Relaxed crystal structures

Y2Ni2Ir2P3 (I-4m2), relaxed in r2SCAN:
{"group": "I-4m2", "cell": {"a": 3.956, "c": 18.133}, "sites": [["Y", "4e", 0, 0, 0.1302], ["Ni", "4e", 0, 0, 0.3015], ["Ir", "4f", 0, 0.5, 0.4993], ["P", "2c", 0, 0.5, 0.25], ["P", "4e", 0, 0, 0.4204]]}

Y2Ir7 (R-3m), relaxed in r2SCAN:
{"group": "R-3m", "cell": {"a": 5.265, "c": 39.179}, "sites": [["Y", "6c", 0, 0, 0.0491], ["Y", "6c", 0, 0, 0.1471], ["Ir", "3b", 0, 0, 0.5], ["Ir", "6c", 0, 0, 0.2776], ["Ir", "6c", 0, 0, 0.3892], ["Ir", "9e", 0.5, 0, 0], ["Ir", "18h", 0.5001, 0.4999, 0.1101]]}

Y2NiIr6 (R-3m), relaxed in r2SCAN:
{"group": "R-3m", "cell": {"a": 5.245, "c": 38.404}, "sites": [["Y", "6c", 0, 0, 0.0498], ["Y", "6c", 0, 0, 0.1471], ["Ir", "3b", 0, 0, 0.5], ["Ni", "6c", 0, 0, 0.2788], ["Ir", "6c", 0, 0, 0.3886], ["Ir", "9e", 0.5, 0, 0], ["Ir", "18h", 0.5024, 0.4976, 0.1093]]}

Y2Ir6P (R-3m), relaxed in r2SCAN:
{"group": "R-3m", "cell": {"a": 5.395, "c": 36.89}, "sites": [["Y", "6c", 0, 0, 0.0494], ["Y", "6c", 0, 0, 0.147], ["Ir", "3b", 0, 0, 0.5], ["P", "6c", 0, 0, 0.2839], ["Ir", "6c", 0, 0, 0.3899], ["Ir", "9e", 0.5, 0, 0], ["Ir", "18h", 0.506, 0.494, 0.1098]]}

YNiIr4 (P-6m2), relaxed in r2SCAN:
{"group": "P-6m2", "cell": {"a": 5.208, "c": 4.203}, "sites": [["Y", "1a", 0, 0, 0], ["Ir", "1c", "1/3", "2/3", 0], ["Ni", "1e", "2/3", "1/3", 0], ["Ir", "3k", 0.5022, 0.4978, 0.5]]}

YNiIr4 (P6/mmm), relaxed in r2SCAN:
{"group": "P6/mmm", "cell": {"a": 5.225, "c": 8.32}, "sites": [["Y", "1a", 0, 0, 0], ["Y", "1b", 0, 0, 0.5], ["Ir", "2c", "1/3", "2/3", 0], ["Ni", "2d", "1/3", "2/3", 0.5], ["Ir", "6i", 0.5, 0, 0.2588]]}
